Relaxed structures from a DFT study of TiCl4 adsorbed on hydroxylated rutile SnO2(110), with 4.7 terminal OH and 4.7 bridging OH per nm²

They can include metastable forms and reference structures, such as a clean host or a free molecule. Learned potentials proposed many of the starting structures, and made any amorphous part.

A slab (Cl4H24O108Sn48Ti), relaxed in r2SCAN+rVV10 with the first 90 atoms held:
185
Lattice="11.7086 0 0 4.0184 10.9974 0 0 0 36" pbc="T T F"
H 0.828 0.143 5.003
H 3.453 1.976 5.006
H 6.062 3.806 5
H 8.692 5.643 5.003
H 11.317 7.475 5.007
H 13.927 9.304 5.001
O 2.922 1.295 5.444
O 5.537 3.125 5.444
O 8.164 4.962 5.444
O 10.786 6.794 5.445
O 13.402 8.622 5.445
O 4.319 10.459 5.444
H 6.565 1.755 5.693
H 9.187 3.588 5.692
H 11.807 5.422 5.694
H 2.718 7.256 5.695
H 5.341 9.089 5.694
H 7.963 10.921 5.693
O 7.095 1.01 6.107
O 9.716 2.843 6.107
O 12.337 4.676 6.109
O 3.249 6.51 6.108
O 5.871 8.343 6.108
O 8.492 10.176 6.108
O 9.669 0.12 7.24
O 12.29 1.953 7.241
O 3.202 3.786 7.242
O 5.824 5.619 7.24
O 8.445 7.452 7.241
O 11.066 9.284 7.242
Sn 2.659 1.777 7.392
Sn 5.279 3.61 7.392
Sn 7.901 5.443 7.391
Sn 10.522 7.275 7.392
Sn 13.143 9.109 7.392
Sn 4.056 10.942 7.392
Sn 8.5 1.793 7.465
Sn 11.122 3.626 7.466
Sn 2.034 5.459 7.466
Sn 4.655 7.292 7.465
Sn 7.277 9.125 7.465
Sn 9.898 10.958 7.466
O 4.719 1.633 7.638
O 7.339 3.466 7.635
O 9.961 5.299 7.638
O 12.582 7.132 7.638
O 3.494 8.965 7.635
O 6.116 10.798 7.637
O 7.262 0.776 8.745
O 9.883 2.609 8.745
O 12.504 4.442 8.746
O 3.417 6.274 8.745
O 6.038 8.107 8.745
O 8.659 9.94 8.746
O 11.658 0.071 9.449
O 2.571 1.904 9.449
O 5.192 3.738 9.449
O 7.813 5.571 9.449
O 10.434 7.403 9.45
O 13.056 9.236 9.45
Sn 1.314 0.911 10.747
O 5.114 1.058 10.712
Sn 3.936 2.744 10.747
O 7.735 2.891 10.712
Sn 6.556 4.577 10.747
O 10.356 4.724 10.713
Sn 9.178 6.41 10.747
O 12.977 6.557 10.713
Sn 11.799 8.243 10.747
O 3.89 8.39 10.713
Sn 14.42 10.076 10.748
O 6.511 10.223 10.714
Sn 7.173 0.904 10.802
Sn 9.794 2.737 10.802
Sn 12.415 4.57 10.802
Sn 3.328 6.403 10.802
Sn 5.949 8.236 10.802
Sn 8.57 10.069 10.803
O 9.226 0.759 10.857
O 11.847 2.592 10.857
O 2.76 4.425 10.857
O 5.381 6.258 10.858
O 8.002 8.091 10.858
O 10.623 9.924 10.857
O 2.657 1.782 12.054
O 5.278 3.615 12.054
O 7.899 5.448 12.054
O 10.52 7.28 12.055
O 13.141 9.114 12.055
O 4.054 10.947 12.054
O 7.127 0.967 12.847
O 9.752 2.802 12.847
O 12.371 4.636 12.848
O 3.282 6.471 12.848
O 5.901 8.303 12.848
O 8.524 10.135 12.848
O 5.797 5.665 14.049
Sn 11.7 0.017 14.102
O 9.646 0.161 14.066
Sn 2.61 1.849 14.101
O 12.267 1.997 14.059
Sn 5.232 3.682 14.097
O 3.175 3.828 14.057
Sn 7.852 5.515 14.099
Sn 10.473 7.347 14.099
O 8.419 7.496 14.053
Sn 13.094 9.179 14.101
O 11.038 9.326 14.059
Sn 5.841 0.009 14.159
O 4.665 1.695 14.18
Sn 8.468 1.845 14.155
O 7.29 3.53 14.176
Sn 11.092 3.682 14.159
O 9.911 5.364 14.179
Sn 13.712 5.512 14.154
O 12.531 7.195 14.183
Sn 4.622 7.343 14.155
O 3.445 9.029 14.187
Sn 7.242 9.175 14.15
O 6.066 10.861 14.184
O 7.199 0.855 15.442
O 9.835 2.693 15.445
O 12.451 4.544 15.459
O 3.351 6.376 15.456
O 5.969 8.212 15.459
O 8.58 10.021 15.46
O 5.153 3.792 16.143
O 7.775 5.637 16.147
O 11.651 0.103 16.164
O 2.534 1.938 16.165
O 10.405 7.45 16.159
O 13.029 9.262 16.157
O 7.691 2.948 17.247
O 5.052 1.098 17.266
O 10.328 4.782 17.271
Sn 3.915 2.78 17.424
Sn 6.538 4.608 17.431
Sn 9.156 6.441 17.433
O 12.974 6.632 17.368
Sn 11.767 8.281 17.444
O 3.846 8.445 17.382
Sn 14.379 10.131 17.425
O 6.449 10.255 17.415
Sn 1.286 0.958 17.457
Sn 7.123 0.969 17.5
Sn 9.752 2.804 17.507
Sn 12.38 4.639 17.523
Sn 3.307 6.455 17.517
Sn 5.903 8.272 17.516
Sn 8.528 10.123 17.525
O 9.19 0.812 17.573
O 11.839 2.641 17.629
O 2.747 4.455 17.628
O 5.366 6.276 17.566
O 10.593 9.951 17.608
O 7.979 8.117 17.67
O 13.071 9.219 18.746
O 11.662 0.047 18.753
O 2.678 1.764 18.81
O 5.311 3.549 18.76
O 7.952 5.397 18.768
O 10.551 7.242 18.802
H 5.843 2.825 19.206
H 8.466 4.661 19.216
H 11.082 6.508 19.231
H 3.167 1.07 19.308
O 6.883 1.451 19.442
O 9.5 3.278 19.45
O 12.164 5.136 19.468
O 5.63 8.295 19.549
O 8.369 10.581 19.49
O 3.306 6.665 19.567
H 13.456 8.994 19.63
H 4.032 10.612 19.641
H 6.323 0.791 19.876
H 8.983 2.601 19.91
H 11.697 4.451 19.966
H 2.595 6.128 19.954
H 6.293 8.828 20.009
H 8.502 9.855 20.108
Cl 5.827 5.537 21.084
Ti 4.544 7.36 21.129
Cl 14.853 9.422 21.075
Cl 5.947 8.519 22.465
Cl 3.062 6.529 22.565

A slab (Cl4H24O108Sn48Ti), relaxed in r2SCAN+rVV10 with the first 90 atoms held:
185
Lattice="11.7086 0 0 4.0184 10.9974 0 0 0 36" pbc="T T F"
H 0.828 0.143 5.003
H 3.453 1.976 5.006
H 6.062 3.806 5
H 8.692 5.643 5.003
H 11.317 7.475 5.007
H 13.927 9.304 5.001
O 2.922 1.295 5.444
O 5.537 3.125 5.444
O 8.164 4.962 5.444
O 10.786 6.794 5.445
O 13.402 8.622 5.445
O 4.319 10.459 5.444
H 6.565 1.755 5.693
H 9.187 3.588 5.692
H 11.807 5.422 5.694
H 2.718 7.256 5.695
H 5.341 9.089 5.694
H 7.963 10.921 5.693
O 7.095 1.01 6.107
O 9.716 2.843 6.107
O 12.337 4.676 6.109
O 3.249 6.51 6.108
O 5.871 8.343 6.108
O 8.492 10.176 6.108
O 9.669 0.12 7.24
O 12.29 1.953 7.241
O 3.202 3.786 7.242
O 5.824 5.619 7.24
O 8.445 7.452 7.241
O 11.066 9.284 7.242
Sn 2.659 1.777 7.392
Sn 5.279 3.61 7.392
Sn 7.901 5.443 7.391
Sn 10.522 7.275 7.392
Sn 13.143 9.109 7.392
Sn 4.056 10.942 7.392
Sn 8.5 1.793 7.465
Sn 11.122 3.626 7.466
Sn 2.034 5.459 7.466
Sn 4.655 7.292 7.465
Sn 7.277 9.125 7.465
Sn 9.898 10.958 7.466
O 4.719 1.633 7.638
O 7.339 3.466 7.635
O 9.961 5.299 7.638
O 12.582 7.132 7.638
O 3.494 8.965 7.635
O 6.116 10.798 7.637
O 7.262 0.776 8.745
O 9.883 2.609 8.745
O 12.504 4.442 8.746
O 3.417 6.274 8.745
O 6.038 8.107 8.745
O 8.659 9.94 8.746
O 11.658 0.071 9.449
O 2.571 1.904 9.449
O 5.192 3.738 9.449
O 7.813 5.571 9.449
O 10.434 7.403 9.45
O 13.056 9.236 9.45
Sn 1.314 0.911 10.747
O 5.114 1.058 10.712
Sn 3.936 2.744 10.747
O 7.735 2.891 10.712
Sn 6.556 4.577 10.747
O 10.356 4.724 10.713
Sn 9.178 6.41 10.747
O 12.977 6.557 10.713
Sn 11.799 8.243 10.747
O 3.89 8.39 10.713
Sn 14.42 10.076 10.748
O 6.511 10.223 10.714
Sn 7.173 0.904 10.802
Sn 9.794 2.737 10.802
Sn 12.415 4.57 10.802
Sn 3.328 6.403 10.802
Sn 5.949 8.236 10.802
Sn 8.57 10.069 10.803
O 9.226 0.759 10.857
O 11.847 2.592 10.857
O 2.76 4.425 10.857
O 5.381 6.258 10.858
O 8.002 8.091 10.858
O 10.623 9.924 10.857
O 2.657 1.782 12.054
O 5.278 3.615 12.054
O 7.899 5.448 12.054
O 10.52 7.28 12.055
O 13.141 9.114 12.055
O 4.054 10.947 12.054
O 7.127 0.973 12.846
O 9.744 2.804 12.845
O 12.371 4.641 12.846
O 3.281 6.475 12.85
O 8.521 10.134 12.847
O 5.9 8.303 12.852
O 3.177 3.833 14.049
O 5.797 5.663 14.044
Sn 11.696 0.017 14.102
O 9.644 0.162 14.053
Sn 2.608 1.851 14.096
O 12.261 1.996 14.051
Sn 5.232 3.684 14.1
Sn 11.086 3.679 14.143
Sn 7.849 5.516 14.1
Sn 10.472 7.349 14.098
O 8.416 7.495 14.057
Sn 13.095 9.182 14.105
O 11.044 9.326 14.055
Sn 5.845 0.011 14.151
O 4.668 1.699 14.185
Sn 8.468 1.845 14.157
O 7.289 3.53 14.182
O 9.908 5.364 14.182
Sn 13.716 5.516 14.156
O 12.533 7.197 14.191
Sn 4.621 7.341 14.158
O 3.444 9.028 14.196
Sn 7.237 9.176 14.162
O 6.062 10.862 14.177
O 7.215 0.845 15.446
O 9.834 2.694 15.449
O 12.442 4.536 15.439
O 8.608 10.013 15.443
O 3.359 6.373 15.47
O 5.961 8.191 15.467
O 2.52 1.968 16.144
O 11.619 0.113 16.164
O 5.149 3.819 16.152
O 7.762 5.635 16.156
O 10.406 7.449 16.154
O 13.033 9.284 16.171
O 5.073 1.117 17.24
O 6.459 10.286 17.22
O 7.683 2.947 17.253
O 10.319 4.788 17.277
O 12.958 6.629 17.333
Sn 1.289 0.957 17.435
Sn 3.912 2.778 17.417
Sn 6.53 4.617 17.447
Sn 9.146 6.453 17.431
Sn 11.763 8.289 17.434
O 3.823 8.42 17.443
Sn 7.13 0.967 17.504
Sn 9.743 2.812 17.511
Sn 12.369 4.629 17.48
Sn 3.296 6.438 17.544
Sn 5.911 8.313 17.529
Sn 8.517 10.143 17.499
Sn 14.391 10.129 17.456
O 9.21 0.811 17.63
O 2.73 4.439 17.577
O 7.988 8.127 17.627
O 10.586 9.958 17.624
O 11.825 2.631 17.651
O 5.36 6.302 17.675
O 2.695 1.742 18.781
O 5.301 3.564 18.782
O 7.947 5.399 18.786
O 10.544 7.251 18.796
O 13.069 9.208 18.773
O 4.082 10.929 18.804
H 3.233 0.996 19.196
H 5.827 2.826 19.212
H 8.477 4.651 19.207
H 11.064 6.521 19.228
H 4.6 10.213 19.265
O 6.875 1.451 19.448
O 12.199 5.159 19.43
O 8.246 10.632 19.437
O 9.467 3.29 19.452
O 5.816 8.919 19.45
O 2.965 6.37 19.606
H 13.422 8.834 19.612
H 13.81 5.884 19.668
H 7.637 9.984 19.828
H 6.369 0.769 19.912
H 8.931 2.614 19.891
H 11.895 4.452 20.014
H 5.708 8.189 20.077
Cl 5.657 6.113 20.979
Cl 14.44 8.674 21.422
Ti 3.562 6.544 21.588
Cl 2.301 4.775 22.01
Cl 4.077 6.915 23.715

A slab (Cl4H24O108Sn48Ti), relaxed in r2SCAN+rVV10 with the first 90 atoms held:
185
Lattice="11.7086 0 0 4.0184 10.9974 0 0 0 36" pbc="T T F"
H 0.828 0.143 5.003
H 3.453 1.976 5.006
H 6.062 3.806 5
H 8.692 5.643 5.003
H 11.317 7.475 5.007
H 13.927 9.304 5.001
O 2.922 1.295 5.444
O 5.537 3.125 5.444
O 8.164 4.962 5.444
O 10.786 6.794 5.445
O 13.402 8.622 5.445
O 4.319 10.459 5.444
H 6.565 1.755 5.693
H 9.187 3.588 5.692
H 11.807 5.422 5.694
H 2.718 7.256 5.695
H 5.341 9.089 5.694
H 7.963 10.921 5.693
O 7.095 1.01 6.107
O 9.716 2.843 6.107
O 12.337 4.676 6.109
O 3.249 6.51 6.108
O 5.871 8.343 6.108
O 8.492 10.176 6.108
O 9.669 0.12 7.24
O 12.29 1.953 7.241
O 3.202 3.786 7.242
O 5.824 5.619 7.24
O 8.445 7.452 7.241
O 11.066 9.284 7.242
Sn 2.659 1.777 7.392
Sn 5.279 3.61 7.392
Sn 7.901 5.443 7.391
Sn 10.522 7.275 7.392
Sn 13.143 9.109 7.392
Sn 4.056 10.942 7.392
Sn 8.5 1.793 7.465
Sn 11.122 3.626 7.466
Sn 2.034 5.459 7.466
Sn 4.655 7.292 7.465
Sn 7.277 9.125 7.465
Sn 9.898 10.958 7.466
O 4.719 1.633 7.638
O 7.339 3.466 7.635
O 9.961 5.299 7.638
O 12.582 7.132 7.638
O 3.494 8.965 7.635
O 6.116 10.798 7.637
O 7.262 0.776 8.745
O 9.883 2.609 8.745
O 12.504 4.442 8.746
O 3.417 6.274 8.745
O 6.038 8.107 8.745
O 8.659 9.94 8.746
O 11.658 0.071 9.449
O 2.571 1.904 9.449
O 5.192 3.738 9.449
O 7.813 5.571 9.449
O 10.434 7.403 9.45
O 13.056 9.236 9.45
Sn 1.314 0.911 10.747
O 5.114 1.058 10.712
Sn 3.936 2.744 10.747
O 7.735 2.891 10.712
Sn 6.556 4.577 10.747
O 10.356 4.724 10.713
Sn 9.178 6.41 10.747
O 12.977 6.557 10.713
Sn 11.799 8.243 10.747
O 3.89 8.39 10.713
Sn 14.42 10.076 10.748
O 6.511 10.223 10.714
Sn 7.173 0.904 10.802
Sn 9.794 2.737 10.802
Sn 12.415 4.57 10.802
Sn 3.328 6.403 10.802
Sn 5.949 8.236 10.802
Sn 8.57 10.069 10.803
O 9.226 0.759 10.857
O 11.847 2.592 10.857
O 2.76 4.425 10.857
O 5.381 6.258 10.858
O 8.002 8.091 10.858
O 10.623 9.924 10.857
O 2.657 1.782 12.054
O 5.278 3.615 12.054
O 7.899 5.448 12.054
O 10.52 7.28 12.055
O 13.141 9.114 12.055
O 4.054 10.947 12.054
O 7.122 0.977 12.846
O 9.744 2.81 12.847
O 12.365 4.642 12.848
O 3.278 6.475 12.848
O 5.898 8.307 12.848
O 8.519 10.141 12.848
O 9.642 0.165 14.043
O 12.263 1.998 14.044
O 3.176 3.831 14.044
O 5.796 5.663 14.045
O 8.417 7.497 14.044
O 11.039 9.329 14.043
Sn 11.695 0.02 14.1
Sn 2.607 1.853 14.101
Sn 5.228 3.686 14.102
Sn 7.849 5.519 14.1
Sn 10.471 7.351 14.1
Sn 13.092 9.184 14.1
Sn 5.844 0.012 14.152
O 4.667 1.699 14.191
Sn 8.466 1.846 14.151
O 7.287 3.531 14.191
Sn 11.087 3.679 14.155
O 9.908 5.364 14.19
Sn 13.709 5.512 14.154
O 12.53 7.197 14.19
Sn 4.62 7.345 14.155
O 3.442 9.03 14.19
Sn 7.241 9.177 14.155
O 6.064 10.864 14.191
O 7.211 0.85 15.447
O 9.832 2.682 15.45
O 12.455 4.516 15.452
O 3.365 6.348 15.454
O 5.986 8.181 15.453
O 8.607 10.016 15.451
O 11.607 0.146 16.155
O 2.519 1.982 16.158
O 5.138 3.813 16.162
O 7.758 5.647 16.156
O 10.384 7.479 16.154
O 13.004 9.31 16.156
O 5.063 1.121 17.264
O 7.683 2.953 17.261
O 10.303 4.785 17.255
O 12.926 6.618 17.267
O 3.84 8.452 17.261
O 6.46 10.286 17.262
Sn 1.28 0.96 17.435
Sn 3.902 2.793 17.442
Sn 6.524 4.626 17.44
Sn 9.145 6.46 17.432
Sn 11.766 8.292 17.437
Sn 14.387 10.125 17.436
Sn 7.125 0.973 17.5
Sn 9.743 2.81 17.507
Sn 12.363 4.642 17.509
Sn 3.277 6.477 17.512
Sn 5.899 8.309 17.51
Sn 8.519 10.142 17.509
O 9.201 0.802 17.656
O 11.82 2.634 17.661
O 2.733 4.468 17.673
O 5.354 6.299 17.669
O 7.975 8.133 17.662
O 10.596 9.965 17.657
O 2.686 1.739 18.794
O 5.318 3.564 18.806
O 7.936 5.407 18.79
O 10.548 7.243 18.791
O 13.17 9.078 18.793
O 4.084 10.909 18.793
H 3.218 0.994 19.209
H 5.858 2.807 19.195
H 8.466 4.661 19.206
H 11.076 6.492 19.203
H 13.701 8.331 19.207
H 4.616 10.162 19.205
O 6.871 1.457 19.446
O 9.483 3.295 19.456
O 12.072 5.125 19.453
O 3.016 6.982 19.455
O 5.637 8.805 19.455
O 8.262 10.629 19.458
H 6.337 0.785 19.893
H 8.956 2.615 19.9
H 11.531 4.447 19.882
H 2.521 6.291 19.919
H 5.114 8.124 19.903
H 7.736 9.949 19.903
Cl 2.853 4.051 21.327
Cl 5.895 5.954 21.37
Ti 4.752 4.378 22.335
Cl 5.901 2.532 22.35
Cl 4.353 4.968 24.387

A slab (H24O108Sn48), relaxed in r2SCAN+rVV10 with the first 90 atoms held:
180
Lattice="11.7086 0 0 4.0184 10.9974 0 0 0 32" pbc="T T F"
H 0.828 0.143 5.003
H 3.453 1.976 5.006
H 6.062 3.806 5
H 8.692 5.643 5.003
H 11.317 7.475 5.007
H 13.927 9.304 5.001
O 2.922 1.295 5.444
O 5.537 3.125 5.444
O 8.164 4.962 5.444
O 10.786 6.794 5.445
O 13.402 8.622 5.445
O 4.319 10.459 5.444
H 6.565 1.755 5.693
H 9.187 3.588 5.692
H 11.807 5.422 5.694
H 2.718 7.256 5.695
H 5.341 9.089 5.694
H 7.963 10.921 5.693
O 7.095 1.01 6.107
O 9.716 2.843 6.107
O 12.337 4.676 6.109
O 3.249 6.51 6.108
O 5.871 8.343 6.108
O 8.492 10.176 6.108
O 9.669 0.12 7.24
O 12.29 1.953 7.241
O 3.202 3.786 7.242
O 5.824 5.619 7.24
O 8.445 7.452 7.241
O 11.066 9.284 7.242
Sn 2.659 1.777 7.392
Sn 5.279 3.61 7.392
Sn 7.901 5.443 7.391
Sn 10.522 7.275 7.392
Sn 13.143 9.109 7.392
Sn 4.056 10.942 7.392
Sn 8.5 1.793 7.465
Sn 11.122 3.626 7.466
Sn 2.034 5.459 7.466
Sn 4.655 7.292 7.465
Sn 7.277 9.125 7.465
Sn 9.898 10.958 7.466
O 4.719 1.633 7.638
O 7.339 3.466 7.635
O 9.961 5.299 7.638
O 12.582 7.132 7.638
O 3.494 8.965 7.635
O 6.116 10.798 7.637
O 7.262 0.776 8.745
O 9.883 2.609 8.745
O 12.504 4.442 8.746
O 3.417 6.274 8.745
O 6.038 8.107 8.745
O 8.659 9.94 8.746
O 11.658 0.071 9.449
O 2.571 1.904 9.449
O 5.192 3.738 9.449
O 7.813 5.571 9.449
O 10.434 7.403 9.45
O 13.056 9.236 9.45
Sn 1.314 0.911 10.747
O 5.114 1.058 10.712
Sn 3.936 2.744 10.747
O 7.735 2.891 10.712
Sn 6.556 4.577 10.747
O 10.356 4.724 10.713
Sn 9.178 6.41 10.747
O 12.977 6.557 10.713
Sn 11.799 8.243 10.747
O 3.89 8.39 10.713
Sn 14.42 10.076 10.748
O 6.511 10.223 10.714
Sn 7.173 0.904 10.802
Sn 9.794 2.737 10.802
Sn 12.415 4.57 10.802
Sn 3.328 6.403 10.802
Sn 5.949 8.236 10.802
Sn 8.57 10.069 10.803
O 9.226 0.759 10.857
O 11.847 2.592 10.857
O 2.76 4.425 10.857
O 5.381 6.258 10.858
O 8.002 8.091 10.858
O 10.623 9.924 10.857
O 2.657 1.782 12.054
O 5.278 3.615 12.054
O 7.899 5.448 12.054
O 10.52 7.28 12.055
O 13.141 9.114 12.055
O 4.054 10.947 12.054
O 7.123 0.978 12.847
O 9.743 2.809 12.847
O 12.368 4.643 12.847
O 8.517 10.14 12.847
O 3.28 6.474 12.85
O 5.898 8.306 12.85
O 9.64 0.165 14.042
O 12.262 1.996 14.046
O 3.176 3.831 14.047
O 5.797 5.663 14.046
O 8.416 7.497 14.046
O 11.041 9.331 14.041
Sn 5.846 0.013 14.145
Sn 11.694 0.018 14.101
Sn 2.606 1.854 14.101
Sn 5.229 3.685 14.1
Sn 11.087 3.679 14.149
Sn 7.85 5.517 14.098
Sn 10.47 7.353 14.099
Sn 13.093 9.184 14.102
O 4.665 1.698 14.194
Sn 8.466 1.846 14.155
O 7.287 3.53 14.186
O 9.909 5.366 14.19
Sn 13.71 5.515 14.159
O 12.529 7.198 14.188
Sn 4.621 7.344 14.162
O 3.442 9.03 14.19
Sn 7.239 9.177 14.158
O 6.065 10.865 14.19
O 9.831 2.684 15.45
O 12.454 4.507 15.445
O 8.62 10.012 15.445
O 7.204 0.851 15.453
O 3.364 6.354 15.461
O 5.98 8.191 15.461
O 11.603 0.135 16.156
O 2.519 1.983 16.162
O 5.146 3.806 16.157
O 7.762 5.639 16.152
O 10.38 7.489 16.155
O 13.007 9.315 16.158
O 12.915 6.611 17.229
O 6.488 10.309 17.236
O 5.059 1.116 17.299
O 7.681 2.957 17.262
O 10.307 4.786 17.257
O 3.844 8.452 17.299
Sn 1.276 0.954 17.429
Sn 3.903 2.797 17.433
Sn 6.52 4.635 17.438
Sn 9.146 6.456 17.426
Sn 11.773 8.287 17.433
Sn 7.125 0.98 17.507
Sn 9.743 2.81 17.506
Sn 12.366 4.639 17.498
Sn 3.273 6.476 17.527
Sn 5.896 8.314 17.526
Sn 8.524 10.129 17.494
Sn 14.386 10.122 17.453
O 7.976 8.122 17.641
O 9.199 0.802 17.66
O 11.82 2.631 17.655
O 2.732 4.461 17.654
O 5.351 6.304 17.658
O 10.601 9.967 17.691
O 2.668 1.766 18.804
O 5.303 3.582 18.794
O 7.935 5.41 18.79
O 10.544 7.246 18.795
O 13.168 9.061 18.797
O 4.093 10.904 18.792
H 5.839 2.848 19.212
H 8.465 4.663 19.201
H 11.074 6.498 19.204
H 13.697 8.294 19.203
H 4.63 10.14 19.195
H 3.154 1.073 19.301
O 12.102 5.128 19.447
O 5.62 8.84 19.448
O 6.915 1.5 19.46
O 9.488 3.295 19.454
O 2.889 6.921 19.451
O 8.192 10.438 19.475
H 2.303 6.245 19.824
H 6.452 9.236 19.758
H 8.943 2.62 19.885
H 11.582 4.444 19.894
H 6.458 0.814 19.96
H 8.773 9.923 20.043
